Relaxed surfaces of ZrDyPd6 (Fm-3m)

Miller indices refer to the conventional cell with roughly a = 8.1 Å. A slab's termination, or an adsorbate's site, needn't be the most stable one. Unless it was free, the lattice is the bulk crystal's, which may come from another functional.

A (111) slab (2 Dy, 12 Pd and 2 Zr atoms), relaxed in RPBE with the first 8 atoms held:
16
Lattice="5.8044 0 0 -2.9022 5.0268 0 0 0 22.4489" pbc="T T F"
Dy 2.902 1.676 6.384
Pd 0 1.699 6.515
Pd -1.431 4.177 6.515
Pd 1.431 4.177 6.515
Pd 1.451 0.838 8.79
Pd 4.353 0.838 8.79
Zr 0 3.351 8.79
Pd 2.902 3.351 8.79
Dy 0 0 11.242
Pd 2.902 0.004 11.17
Pd 1.454 2.512 11.17
Pd 4.35 2.512 11.17
Zr 2.902 1.676 13.353
Pd 0 1.686 13.558
Pd -1.442 4.184 13.558
Pd 1.442 4.184 13.558

A (111) slab (2 Dy, 12 Pd and 2 Zr atoms), relaxed in RPBE with the first 8 atoms held:
16
Lattice="5.8044 0 0 -2.9022 5.0268 0 0 0 22.4489" pbc="T T F"
Pd 0 1.68 6.427
Pd -1.447 4.187 6.427
Pd 1.447 4.187 6.427
Zr 2.902 1.676 6.609
Dy 0 0 8.79
Pd 2.902 0 8.79
Pd -1.451 2.513 8.79
Pd 1.451 2.513 8.79
Pd 1.468 0.847 11.169
Pd 4.337 0.847 11.169
Pd 2.902 3.332 11.169
Zr 0 3.351 11.258
Pd 0 1.69 13.467
Pd -1.438 4.182 13.467
Pd 1.438 4.182 13.467
Dy 2.902 1.676 13.583

A (111) slab with H added as an adsorbate (2 Dy, 1 H, 12 Pd and 2 Zr atoms), relaxed in RPBE with the first 8 atoms held:
17
Lattice="5.8044 0 0 -2.9022 5.0268 0 0 0 22.4489" pbc="T T F"
Dy 2.902 1.676 6.384
Pd 0 1.699 6.515
Pd -1.431 4.177 6.515
Pd 1.431 4.177 6.515
Pd 1.451 0.838 8.79
Pd 4.353 0.838 8.79
Zr 0 3.351 8.79
Pd 2.902 3.351 8.79
Dy 0 0 11.236
Pd 2.902 0.004 11.175
Pd 1.454 2.512 11.175
Pd 4.35 2.512 11.175
Zr 2.902 1.676 13.338
Pd 0 1.683 13.586
Pd -1.445 4.185 13.586
Pd 1.445 4.185 13.586
H 0 0 14.388

A (111) slab with H added as an adsorbate (2 Dy, 1 H, 12 Pd and 2 Zr atoms), relaxed in RPBE with the first 8 atoms held:
17
Lattice="5.8044 0 0 -2.9022 5.0268 0 0 0 22.4489" pbc="T T F"
Pd 0 1.68 6.427
Pd -1.447 4.187 6.427
Pd 1.447 4.187 6.427
Zr 2.902 1.676 6.609
Dy 0 0 8.79
Pd 2.902 0 8.79
Pd -1.451 2.513 8.79
Pd 1.451 2.513 8.79
Pd 1.464 0.845 11.178
Pd 4.34 0.845 11.178
Pd 2.902 3.336 11.178
Zr 0 3.351 11.231
Pd 0 1.703 13.501
Pd -1.427 4.175 13.501
Pd 1.427 4.175 13.501
Dy 2.902 1.676 13.553
H 0 3.349 14.401

A (111) slab with H added as an adsorbate (2 Dy, 1 H, 12 Pd and 2 Zr atoms), relaxed in RPBE with the first 8 atoms held:
17
Lattice="5.8044 0 0 -2.9022 5.0268 0 0 0 22.4489" pbc="T T F"
Dy 2.902 1.676 6.384
Pd 0 1.699 6.515
Pd -1.431 4.177 6.515
Pd 1.431 4.177 6.515
Pd 1.451 0.838 8.79
Pd 4.353 0.838 8.79
Zr 0 3.351 8.79
Pd 2.902 3.351 8.79
Pd 2.907 0.003 11.168
Pd 1.456 2.51 11.192
Pd 4.353 2.507 11.168
Dy -2.9 5.025 11.238
Zr 2.933 1.658 13.361
Pd -1.412 4.166 13.536
Pd 0.05 1.671 13.582
Pd 1.48 4.148 13.582
H 4.798 0.581 14.534

A (111) slab with CO added as an adsorbate (1 C, 2 Dy, 1 O, 12 Pd and 2 Zr atoms), relaxed in RPBE with the first 8 atoms held:
18
Lattice="5.8044 0 0 -2.9022 5.0268 0 0 0 22.4489" pbc="T T F"
Pd 0 1.68 6.427
Pd -1.447 4.187 6.427
Pd 1.447 4.187 6.427
Zr 2.902 1.676 6.609
Dy 0 0 8.79
Pd 2.902 0 8.79
Pd -1.451 2.513 8.79
Pd 1.451 2.513 8.79
Zr 0 3.351 11.149
Pd 1.468 0.847 11.194
Pd 4.337 0.847 11.194
Pd 2.902 3.332 11.194
Pd 0 1.705 13.518
Dy 2.902 1.676 13.549
Pd -1.425 4.174 13.518
Pd 1.425 4.174 13.518
C 0 3.351 14.883
O 0 3.351 16.076

A (111) slab with CO added as an adsorbate (1 C, 2 Dy, 1 O, 12 Pd and 2 Zr atoms), relaxed in RPBE with the first 8 atoms held:
18
Lattice="5.8044 0 0 -2.9022 5.0268 0 0 0 22.4489" pbc="T T F"
Dy 2.902 1.676 6.384
Pd 0 1.699 6.515
Pd -1.431 4.177 6.515
Pd 1.431 4.177 6.515
Pd 1.451 0.838 8.79
Pd 4.353 0.838 8.79
Zr 0 3.351 8.79
Pd 2.902 3.351 8.79
Dy 0 0.001 11.189
Pd 2.902 0.007 11.2
Pd 1.457 2.511 11.201
Pd 4.348 2.511 11.201
Zr 2.902 1.676 13.333
Pd 0 1.671 13.634
Pd -1.457 4.194 13.632
Pd 1.457 4.194 13.632
C 0 0.001 14.965
O 0 0 16.152

A (111) slab with CO added as an adsorbate (1 C, 2 Dy, 1 O, 12 Pd and 2 Zr atoms), relaxed in RPBE with the first 8 atoms held:
18
Lattice="5.8044 0 0 -2.9022 5.0268 0 0 0 22.4489" pbc="T T F"
Dy 2.902 1.676 6.384
Pd 0 1.699 6.515
Pd -1.431 4.177 6.515
Pd 1.431 4.177 6.515
Pd 1.451 0.838 8.79
Pd 4.353 0.838 8.79
Zr 0 3.351 8.79
Pd 2.902 3.351 8.79
Pd 2.87 0.01 11.209
Dy 5.779 0.015 11.202
Pd 1.448 2.515 11.166
Pd 4.329 2.536 11.209
Zr 2.915 1.668 13.353
Pd 0.035 1.67 13.537
Pd 1.474 4.162 13.537
Pd -1.363 4.139 13.673
C -1.869 4.426 15.491
O -2.129 4.577 16.61
